Relaxed structures from a DFT study of Cl substituting for Ni at the (111) twin boundary in MnP-type NiSi

They can include metastable forms and reference structures, such as a clean host or a free molecule. Learned potentials proposed many of the starting structures, and made any amorphous part.

A periodic cell (ClNi119Si120), relaxed in r2SCAN with the first 42 atoms held:
240
Lattice="10.3848 6.2326 0 -7.9396 6.2326 0 0 0 25.4229" pbc="T T T"
Ni 0.103 1.314 0
Ni -0.793 5.013 0
Ni 5.316 5.013 0
Ni -1.729 7.547 0
Ni 4.38 7.547 0
Ni 3.484 11.246 0
Si -4.029 7.242 1.133
Si 2.079 7.241 1.133
Si 8.188 7.241 1.133
Ni 2.18 2.553 1.3
Si -0.035 3.245 1.3
Si -2.482 4.264 1.333
Si 3.626 4.264 1.333
Ni 0.349 8.785 1.3
Ni 6.457 8.785 1.3
Si -1.867 9.478 1.3
Si 4.241 9.478 1.3
Si 1.794 10.497 1.333
Ni -4.705 5.041 1.553
Ni 1.403 5.041 1.553
Ni 7.512 5.041 1.553
Si -6.441 6.582 1.653
Si -0.333 6.581 1.653
Si 5.776 6.581 1.653
Si -6.441 6.582 23.769
Si -0.333 6.581 23.769
Si 5.776 6.581 23.769
Ni -4.705 5.041 23.87
Ni 1.403 5.041 23.87
Ni 7.512 5.041 23.87
Ni 2.18 2.553 24.123
Si -0.035 3.245 24.123
Si -2.482 4.264 24.09
Si 3.626 4.264 24.09
Ni 0.349 8.785 24.123
Ni 6.457 8.785 24.123
Si -1.867 9.478 24.123
Si 4.241 9.478 24.123
Si 1.794 10.497 24.09
Si -4.029 7.242 24.29
Si 2.079 7.241 24.29
Si 8.188 7.241 24.29
Ni -2.552 6.247 2.475
Ni 3.559 6.25 2.477
Ni 9.665 6.248 2.48
Ni -3.528 8.76 2.747
Ni -1.694 2.526 2.754
Ni 2.584 8.757 2.755
Si 2.137 2.173 3.492
Si 0.316 8.407 3.499
Si 6.416 8.399 3.493
Ni 0.43 3.697 3.659
Ni -1.395 9.929 3.652
Ni 4.706 9.921 3.662
Si -4.285 5.469 3.795
Si 1.823 5.486 3.798
Si 7.938 5.476 3.803
Si -1.817 4.499 3.874
Si 4.289 4.501 3.868
Si 2.459 10.73 3.876
Ni -6.515 6.238 3.99
Ni -0.409 6.242 3.994
Ni 5.704 6.239 3.993
Si -0.294 1.535 4.237
Si -2.125 7.772 4.218
Si 3.98 7.763 4.243
Ni -4.381 7.473 4.96
Ni 1.728 7.479 4.985
Ni 7.837 7.473 4.972
Ni -3.53 3.722 5.216
Ni 2.566 3.745 5.213
Ni 0.751 9.97 5.229
Si 0.316 3.432 5.941
Si -1.507 9.669 5.931
Si 4.599 9.655 5.946
Ni 4.722 4.967 6.139
Ni -1.392 4.958 6.152
Ni 2.893 11.191 6.156
Si -3.649 5.715 6.347
Si -6.102 6.726 6.289
Si 0.006 6.722 6.302
Si 6.118 6.729 6.303
Si 2.467 5.729 6.385
Si 8.579 5.729 6.378
Ni -0.414 1.263 6.521
Ni -2.252 7.488 6.489
Ni 3.86 7.493 6.532
Si -2.129 2.781 6.732
Si 3.985 2.803 6.679
Si 2.157 9.028 6.744
Ni 1.728 2.49 7.439
Ni -0.101 8.723 7.439
Ni 6.002 8.713 7.46
Ni -5.359 4.967 7.691
Ni 0.748 4.972 7.705
Ni 6.855 4.978 7.698
Si -1.517 4.657 8.424
Si 4.579 4.698 8.409
Si 2.788 10.919 8.448
Ni -3.242 6.195 8.631
Ni 2.874 6.212 8.713
Ni 9 6.226 8.682
Si -1.846 7.95 8.735
Si 0.023 1.732 8.805
Si -5.471 6.968 8.836
Si 0.661 6.978 8.848
Si 4.294 7.954 8.822
Ni 3.882 2.501 8.929
Si 6.759 6.966 8.883
Ni -2.237 2.516 9.023
Ni 2.051 8.768 9.029
Si -3.946 4.043 9.195
Si 2.151 4.027 9.204
Si 0.359 10.313 9.172
Ni -0.132 3.688 9.94
Ni 6.001 3.712 9.871
Ni 4.184 9.933 9.958
Ni -1.098 6.185 10.122
Ni -7.176 6.207 10.187
Ni 5.031 6.178 10.206
Si -3.309 5.827 10.993
Si 8.94 5.887 11.032
Si -0.913 8.245 10.999
Si 4.141 3.254 11.133
Si 2.794 5.848 11.055
Ni 1.139 7.416 11.12
Ni 7.17 7.381 11.139
Ni -5.028 7.465 11.051
Si 0.651 1.931 11.368
Si -1.776 2.94 11.403
Ni -3.996 3.645 11.4
Ni 1.993 3.699 11.43
Si 4.965 8.161 11.369
Si 2.569 9.213 11.426
Ni 0.393 9.94 11.394
Si 0.285 5.239 11.584
Si 6.515 5.175 11.574
Si -5.681 5.266 11.575
Ni -1.023 1.183 12.711
Ni -1.969 4.82 12.711
Ni 4.186 4.918 12.711
Ni 3.28 7.42 12.712
Cl -2.263 7.951 12.712
Ni 2.409 11.158 12.71
Si 0.285 5.239 13.84
Si 6.514 5.175 13.849
Si -5.681 5.266 13.847
Si -1.776 2.94 14.019
Ni -3.996 3.645 14.022
Ni 1.992 3.699 13.992
Si 2.568 9.214 13.996
Ni 0.393 9.94 14.028
Si 0.651 1.93 14.054
Si 4.965 8.16 14.054
Si 4.14 3.254 14.29
Ni 1.14 7.416 14.303
Ni 7.171 7.38 14.284
Si -3.308 5.828 14.43
Si 2.794 5.848 14.368
Si 8.941 5.887 14.39
Ni -5.028 7.465 14.37
Si -0.912 8.244 14.425
Ni -7.176 6.207 15.237
Ni 5.031 6.178 15.217
Ni -1.098 6.185 15.302
Ni -0.131 3.688 15.483
Ni 4.185 9.933 15.465
Ni 6.001 3.712 15.552
Si -3.945 4.043 16.228
Si 2.152 4.028 16.217
Si 0.36 10.312 16.25
Ni -2.237 2.515 16.398
Ni 2.052 8.768 16.393
Ni 3.882 2.501 16.492
Si 6.759 6.967 16.54
Si 0.022 1.731 16.618
Si -5.47 6.968 16.586
Si 0.662 6.979 16.575
Si 4.294 7.954 16.601
Ni 2.874 6.212 16.711
Ni 9 6.225 16.741
Si -1.847 7.95 16.689
Ni -3.241 6.194 16.793
Si -1.516 4.656 17
Si 4.579 4.697 17.014
Si 2.788 10.918 16.974
Ni -5.359 4.967 17.731
Ni 0.749 4.972 17.717
Ni 6.856 4.978 17.724
Ni 1.728 2.49 17.983
Ni -0.1 8.723 17.985
Ni 6.002 8.713 17.963
Si -2.128 2.781 18.691
Si 3.986 2.802 18.743
Si 2.158 9.028 18.679
Ni -0.413 1.262 18.902
Ni -2.252 7.487 18.935
Ni 3.86 7.493 18.892
Si 2.468 5.729 19.038
Si 8.579 5.729 19.044
Si -3.649 5.715 19.076
Si -6.102 6.726 19.133
Si 0.006 6.722 19.121
Si 6.119 6.729 19.12
Ni -1.392 4.958 19.271
Ni 4.722 4.968 19.283
Ni 2.893 11.192 19.266
Si 0.315 3.432 19.482
Si -1.508 9.669 19.492
Si 4.598 9.656 19.477
Ni -3.53 3.723 20.206
Ni 2.566 3.745 20.209
Ni 0.751 9.971 20.194
Ni 1.728 7.478 20.439
Ni -4.381 7.473 20.462
Ni 7.836 7.473 20.451
Si -0.295 1.536 21.186
Si -2.125 7.773 21.206
Si 3.98 7.764 21.18
Ni -6.515 6.238 21.433
Ni -0.409 6.242 21.428
Ni 5.704 6.239 21.429
Si -1.817 4.499 21.548
Si 2.46 10.73 21.546
Si 4.289 4.501 21.554
Si -4.285 5.469 21.628
Si 1.822 5.485 21.625
Si 7.937 5.476 21.62
Ni 0.43 3.696 21.764
Ni -1.396 9.929 21.771
Ni 4.706 9.921 21.762
Si 2.137 2.174 21.931
Si 0.316 8.407 21.924
Si 6.415 8.399 21.931
Ni -1.695 2.526 22.669
Ni -3.528 8.76 22.676
Ni 2.584 8.757 22.669
Ni -2.551 6.246 22.947
Ni 3.559 6.25 22.946
Ni 9.665 6.248 22.943

A periodic cell (ClNi119Si120), relaxed in r2SCAN with the first 42 atoms held:
240
Lattice="10.3848 6.2326 0 -7.9396 6.2326 0 0 0 25.4229" pbc="T T T"
Ni 0.103 1.314 0
Ni -0.793 5.013 0
Ni 5.316 5.013 0
Ni -1.729 7.547 0
Ni 4.38 7.547 0
Ni 3.484 11.246 0
Si -4.029 7.242 1.133
Si 2.079 7.241 1.133
Si 8.188 7.241 1.133
Ni 2.18 2.553 1.3
Si -0.035 3.245 1.3
Si -2.482 4.264 1.333
Si 3.626 4.264 1.333
Ni 0.349 8.785 1.3
Ni 6.457 8.785 1.3
Si -1.867 9.478 1.3
Si 4.241 9.478 1.3
Si 1.794 10.497 1.333
Ni -4.705 5.041 1.553
Ni 1.403 5.041 1.553
Ni 7.512 5.041 1.553
Si -6.441 6.582 1.653
Si -0.333 6.581 1.653
Si 5.776 6.581 1.653
Si -6.441 6.582 23.769
Si -0.333 6.581 23.769
Si 5.776 6.581 23.769
Ni -4.705 5.041 23.87
Ni 1.403 5.041 23.87
Ni 7.512 5.041 23.87
Ni 2.18 2.553 24.123
Si -0.035 3.245 24.123
Si -2.482 4.264 24.09
Si 3.626 4.264 24.09
Ni 0.349 8.785 24.123
Ni 6.457 8.785 24.123
Si -1.867 9.478 24.123
Si 4.241 9.478 24.123
Si 1.794 10.497 24.09
Si -4.029 7.242 24.29
Si 2.079 7.241 24.29
Si 8.188 7.241 24.29
Ni -2.548 6.247 2.464
Ni 3.552 6.243 2.49
Ni 9.666 6.248 2.48
Ni -3.536 8.766 2.743
Ni -1.697 2.524 2.756
Ni 2.585 8.757 2.751
Si 2.125 2.184 3.494
Si 0.318 8.407 3.499
Si 6.41 8.387 3.491
Ni 0.418 3.7 3.687
Ni -1.398 9.936 3.651
Ni 4.702 9.919 3.663
Si -4.297 5.477 3.774
Si 1.821 5.471 3.812
Si 7.937 5.475 3.804
Si -1.823 4.501 3.867
Si 4.286 4.493 3.895
Si 2.459 10.73 3.878
Ni -6.524 6.247 3.996
Ni -0.412 6.245 4.001
Ni 5.697 6.233 4.003
Si -0.304 1.537 4.247
Si -2.124 7.787 4.184
Si 3.979 7.762 4.244
Ni -4.397 7.486 4.959
Ni 1.733 7.467 4.978
Ni 7.826 7.458 4.985
Ni -3.533 3.709 5.201
Ni 2.573 3.735 5.242
Ni 0.751 9.962 5.233
Si -1.502 9.665 5.938
Si 4.598 9.65 5.949
Si 0.321 3.433 5.977
Ni -1.4 4.962 6.143
Ni 4.71 4.945 6.194
Ni 2.896 11.188 6.157
Si -3.68 5.714 6.254
Si -6.109 6.746 6.313
Si 0.018 6.723 6.318
Si 6.112 6.702 6.32
Si 2.446 5.72 6.404
Si 8.576 5.711 6.388
Ni -2.234 7.48 6.415
Ni -0.413 1.246 6.529
Ni 3.863 7.481 6.529
Si -2.145 2.744 6.726
Si 2.156 9.009 6.739
Si 3.959 2.77 6.755
Ni 1.722 2.494 7.49
Ni -0.089 8.696 7.488
Ni 6.004 8.699 7.455
Ni 6.855 4.948 7.731
Ni -5.374 4.987 7.688
Ni 0.705 5.013 7.767
Si -1.474 4.534 8.363
Ni -3.244 6.168 8.395
Si 2.776 10.921 8.436
Si 4.612 4.692 8.492
Si -2.039 8.264 8.505
Ni 2.914 6.221 8.691
Ni 8.98 6.202 8.69
Si 0.026 1.684 8.822
Si 4.318 7.949 8.824
Si -5.444 6.958 8.95
Si 6.757 6.96 8.913
Si 0.726 6.981 8.954
Ni 2.076 8.767 9.025
Ni -2.246 2.524 9.06
Ni 3.788 2.571 9.109
Si -3.964 4.045 9.161
Si 2.128 4.102 9.241
Si 0.354 10.282 9.213
Ni -0.079 3.64 9.946
Ni 4.171 9.923 9.925
Ni 5.984 3.68 10.021
Cl -1.902 6.387 10.06
Ni -7.208 6.183 10.212
Ni 5.024 6.208 10.247
Si 8.906 5.922 11.05
Si 2.784 5.893 11.062
Ni 1.041 7.43 11.174
Ni 7.178 7.449 11.167
Ni -5.074 7.409 11.266
Si 0.655 1.943 11.37
Ni -3.979 3.674 11.368
Ni 2.105 3.682 11.438
Si 4.949 8.196 11.384
Si 2.518 9.229 11.403
Ni 0.324 9.971 11.412
Si 4.326 2.966 11.465
Si -1.744 3.062 11.451
Si 0.311 5.247 11.511
Si -5.838 5.143 11.592
Si 6.502 5.243 11.61
Si -3.483 5.812 11.608
Si -1.064 8.297 11.684
Ni -1.037 1.235 12.723
Ni 4.184 4.936 12.716
Ni 3.25 7.467 12.715
Ni 2.361 11.159 12.726
Ni -2.847 7.513 12.878
Ni -1.893 4.893 12.997
Si 0.376 5.261 13.818
Si 6.458 5.225 13.874
Si -5.753 5.251 13.864
Si 0.657 1.984 14.047
Ni -4.033 3.701 14.025
Ni 2.083 3.71 14.012
Si 2.484 9.226 14.024
Ni 0.258 9.916 14.002
Si -1.812 2.916 14.088
Si 4.299 3.063 14.09
Si 4.931 8.198 14.065
Si -1.167 8.213 14.21
Ni 1.063 7.437 14.308
Ni 7.139 7.41 14.311
Ni -5.062 7.452 14.279
Si 2.788 5.899 14.372
Si 8.889 5.884 14.376
Si -3.341 5.904 14.485
Ni -7.21 6.235 15.217
Ni 5.002 6.226 15.238
Ni -1.087 6.205 15.265
Ni -0.138 3.722 15.47
Ni 5.985 3.729 15.536
Ni 4.155 9.948 15.478
Si -3.963 4.043 16.246
Si 2.138 4.062 16.218
Si 0.323 10.296 16.226
Ni -2.244 2.521 16.431
Ni 3.853 2.545 16.426
Ni 2.036 8.778 16.401
Si -5.475 6.993 16.545
Si 0.002 1.748 16.608
Si 0.639 7 16.557
Si 6.738 6.981 16.561
Si 4.278 7.978 16.622
Ni 2.863 6.231 16.722
Ni 8.976 6.227 16.726
Si -1.839 7.971 16.665
Ni -3.247 6.219 16.782
Si -1.528 4.68 16.994
Si 4.574 4.709 17.001
Si 2.759 10.937 16.971
Ni -5.376 4.992 17.723
Ni 0.733 4.994 17.709
Ni 6.845 4.985 17.727
Ni 1.712 2.502 17.965
Ni -0.109 8.734 17.985
Ni 5.992 8.726 17.983
Si -2.133 2.802 18.706
Si 3.973 2.802 18.701
Si 2.15 9.039 18.684
Ni -0.428 1.273 18.895
Ni -2.259 7.499 18.922
Ni 3.849 7.503 18.901
Si 2.456 5.736 19.037
Si 8.567 5.739 19.04
Si -3.659 5.732 19.067
Si -6.114 6.745 19.12
Si -0.003 6.736 19.12
Si 6.106 6.732 19.127
Ni -1.398 4.972 19.27
Ni 4.709 4.972 19.275
Ni 2.881 11.208 19.258
Si 0.311 3.445 19.475
Si -1.523 9.674 19.488
Si 4.584 9.676 19.482
Ni -3.543 3.741 20.205
Ni 2.564 3.747 20.196
Ni 0.738 9.98 20.189
Ni 1.72 7.485 20.439
Ni 7.83 7.482 20.449
Ni -4.39 7.485 20.451
Si -0.301 1.54 21.183
Si -2.132 7.775 21.197
Si 3.975 7.77 21.184
Ni -6.522 6.246 21.427
Ni -0.412 6.246 21.428
Ni 5.697 6.243 21.432
Si -1.823 4.502 21.547
Si 4.284 4.501 21.548
Si 2.455 10.733 21.54
Si -4.291 5.484 21.627
Si 1.819 5.487 21.621
Si 7.931 5.482 21.621
Ni 0.427 3.7 21.76
Ni -1.403 9.933 21.768
Ni 4.703 9.93 21.764
Si 2.134 2.18 21.927
Si 0.309 8.413 21.924
Si 6.412 8.407 21.929
Ni -1.696 2.528 22.671
Ni -3.531 8.762 22.674
Ni 2.58 8.761 22.67
Ni -2.552 6.249 22.947
Ni 3.556 6.25 22.945
Ni 9.664 6.248 22.942

A periodic cell (ClNi119Si120), relaxed in r2SCAN with the first 42 atoms held:
240
Lattice="10.3848 6.2326 0 -7.9396 6.2326 0 0 0 25.4229" pbc="T T T"
Ni 0.103 1.314 0
Ni -0.793 5.013 0
Ni 5.316 5.013 0
Ni -1.729 7.547 0
Ni 4.38 7.547 0
Ni 3.484 11.246 0
Si -4.029 7.242 1.133
Si 2.079 7.241 1.133
Si 8.188 7.241 1.133
Ni 2.18 2.553 1.3
Si -0.035 3.245 1.3
Si -2.482 4.264 1.333
Si 3.626 4.264 1.333
Ni 0.349 8.785 1.3
Ni 6.457 8.785 1.3
Si -1.867 9.478 1.3
Si 4.241 9.478 1.3
Si 1.794 10.497 1.333
Ni -4.705 5.041 1.553
Ni 1.403 5.041 1.553
Ni 7.512 5.041 1.553
Si -6.441 6.582 1.653
Si -0.333 6.581 1.653
Si 5.776 6.581 1.653
Si -6.441 6.582 23.769
Si -0.333 6.581 23.769
Si 5.776 6.581 23.769
Ni -4.705 5.041 23.87
Ni 1.403 5.041 23.87
Ni 7.512 5.041 23.87
Ni 2.18 2.553 24.123
Si -0.035 3.245 24.123
Si -2.482 4.264 24.09
Si 3.626 4.264 24.09
Ni 0.349 8.785 24.123
Ni 6.457 8.785 24.123
Si -1.867 9.478 24.123
Si 4.241 9.478 24.123
Si 1.794 10.497 24.09
Si -4.029 7.242 24.29
Si 2.079 7.241 24.29
Si 8.188 7.241 24.29
Ni 3.553 6.249 2.475
Ni 9.66 6.249 2.484
Ni -2.554 6.254 2.473
Ni -1.699 2.528 2.748
Ni 2.574 8.768 2.75
Ni -3.53 8.756 2.753
Si 2.134 2.179 3.5
Si 0.295 8.416 3.492
Si 6.402 8.417 3.489
Ni 0.427 3.7 3.658
Ni -1.418 9.927 3.669
Ni 4.692 9.942 3.655
Si -4.301 5.5 3.791
Si 1.814 5.49 3.797
Si 7.918 5.479 3.796
Si -1.833 4.506 3.856
Si 4.272 4.496 3.872
Si 2.445 10.737 3.893
Ni 5.685 6.242 3.98
Ni -6.535 6.252 4.007
Ni -0.416 6.252 3.977
Si -0.314 1.546 4.245
Si 3.972 7.779 4.226
Si -2.142 7.762 4.25
Ni -4.398 7.479 4.986
Ni 1.721 7.502 4.959
Ni 7.809 7.485 4.963
Ni 2.556 3.743 5.229
Ni -3.58 3.768 5.205
Ni 0.725 9.977 5.235
Si 0.304 3.466 5.95
Si -1.536 9.65 5.947
Si 4.545 9.699 5.932
Ni -1.407 5.008 6.099
Ni 4.694 4.953 6.139
Ni 2.842 11.219 6.193
Si 6.076 6.723 6.264
Si -6.14 6.756 6.309
Si 0.001 6.757 6.277
Si -3.675 5.737 6.41
Si 8.528 5.735 6.377
Si 2.453 5.75 6.356
Ni -0.491 1.298 6.534
Ni -2.276 7.493 6.548
Ni 3.834 7.514 6.504
Si 3.951 2.79 6.746
Si -2.152 2.863 6.651
Si 2.118 9.029 6.751
Ni 5.947 8.732 7.406
Ni 1.686 2.522 7.481
Ni -0.133 8.71 7.464
Ni -5.41 4.996 7.717
Ni 0.736 5.02 7.663
Ni 6.817 4.956 7.684
Si 4.554 4.681 8.423
Si -1.531 4.844 8.372
Si 2.715 10.921 8.485
Si 0.081 1.546 8.724
Ni 2.836 6.227 8.683
Ni 8.905 6.203 8.718
Ni -2.345 2.506 8.829
Ni -3.294 6.253 8.753
Si 6.65 6.955 8.763
Si -1.836 7.972 8.836
Si 4.234 7.983 8.785
Si -5.498 6.997 8.888
Si 0.61 6.952 8.91
Ni 3.861 2.545 9.033
Ni 1.994 8.752 9.04
Si -3.982 4.042 9.172
Si 2.143 4.074 9.192
Si 0.285 10.271 9.21
Ni 5.973 3.722 9.928
Ni 4.104 9.936 9.954
Cl -0.682 3.018 10.119
Ni 4.962 6.191 10.153
Ni -7.23 6.23 10.267
Ni -1.112 6.243 10.25
Ni 7.108 7.334 10.948
Si 2.775 5.885 11.045
Si -3.254 5.79 11.097
Si 8.882 5.877 11.092
Ni -4.942 7.388 11.075
Ni 1.035 7.412 11.178
Si 4.871 8.149 11.302
Si 4.372 2.985 11.413
Ni -4.16 3.683 11.354
Ni 2.156 3.708 11.412
Si -1.182 8.223 11.378
Si 2.46 9.208 11.425
Ni 0.26 9.918 11.423
Si 0.376 5.204 11.594
Si 6.435 5.22 11.563
Si -5.764 5.253 11.595
Si 1.033 1.807 11.892
Si -2.57 2.621 12.344
Ni 4.185 4.901 12.721
Ni -2.838 7.421 12.72
Ni 3.265 7.428 12.718
Ni 2.351 11.13 12.727
Ni -1.911 4.849 12.825
Ni -0.946 1.156 12.863
Si 6.516 5.212 13.837
Si -5.734 5.177 13.859
Si 0.399 5.171 13.882
Si 4.359 2.967 14.015
Ni 2.144 3.647 14.045
Ni -3.974 3.653 13.995
Si 2.513 9.195 14.028
Ni 0.293 9.873 14.028
Si -1.147 8.156 14.057
Si 4.959 8.167 14.062
Ni -5.051 7.393 14.24
Si 0.685 1.937 14.273
Ni 1.075 7.379 14.262
Si -1.678 3.029 14.372
Si 8.924 5.814 14.435
Si -3.304 5.875 14.395
Si 2.824 5.856 14.39
Ni 7.239 7.423 14.354
Ni -1.065 6.179 15.236
Ni 5.059 6.195 15.219
Ni -7.163 6.152 15.286
Ni 6.019 3.678 15.47
Ni 4.196 9.901 15.488
Ni -0.003 3.7 15.627
Si -3.903 4.008 16.236
Si 0.35 10.243 16.237
Si 2.237 4.051 16.259
Ni 3.909 2.506 16.394
Ni 2.068 8.725 16.403
Ni -2.19 2.485 16.532
Si 0.676 6.948 16.536
Si -5.414 6.959 16.542
Si 6.774 6.949 16.584
Si -1.791 7.94 16.616
Si 4.325 7.939 16.621
Si 0.052 1.664 16.707
Ni -3.198 6.186 16.734
Ni 2.916 6.202 16.744
Ni 9.003 6.167 16.777
Si -1.482 4.682 17.044
Si 4.646 4.673 16.977
Si 2.789 10.866 16.998
Ni 6.884 4.949 17.733
Ni -5.334 4.954 17.712
Ni 0.788 4.964 17.744
Ni 1.768 2.469 17.996
Ni -0.081 8.692 17.974
Ni 6.028 8.699 17.989
Si 4.019 2.78 18.685
Si 2.174 8.999 18.693
Si -2.093 2.792 18.769
Ni -0.399 1.234 18.942
Ni -2.225 7.473 18.901
Ni 3.89 7.48 18.907
Si -3.621 5.71 19.047
Si 2.499 5.72 19.057
Si 8.589 5.703 19.075
Si -6.08 6.697 19.116
Si 0.038 6.711 19.127
Si 6.14 6.708 19.135
Ni 4.748 4.943 19.267
Ni -1.359 4.959 19.307
Ni 2.908 11.172 19.272
Si 0.349 3.417 19.498
Si -1.488 9.639 19.483
Si 4.617 9.65 19.482
Ni -3.523 3.732 20.222
Ni 2.603 3.726 20.195
Ni 0.764 9.944 20.202
Ni -4.37 7.467 20.436
Ni 1.748 7.466 20.453
Ni 7.85 7.458 20.471
Si -0.281 1.533 21.21
Si -2.118 7.755 21.186
Si 3.995 7.761 21.192
Ni -6.505 6.233 21.429
Ni -0.391 6.233 21.436
Ni 5.714 6.229 21.435
Si 4.304 4.493 21.549
Si -1.807 4.5 21.568
Si -4.276 5.478 21.626
Si 1.842 5.467 21.622
Si 7.944 5.455 21.629
Si 2.47 10.725 21.551
Ni 0.448 3.688 21.776
Ni -1.39 9.911 21.767
Ni 4.718 9.922 21.765
Si 2.157 2.164 21.925
Si 0.322 8.391 21.93
Si 6.423 8.395 21.934
Ni -1.691 2.523 22.677
Ni -3.52 8.753 22.667
Ni 2.591 8.754 22.671
Ni -2.546 6.25 22.95
Ni 3.563 6.245 22.948
Ni 9.669 6.243 22.948
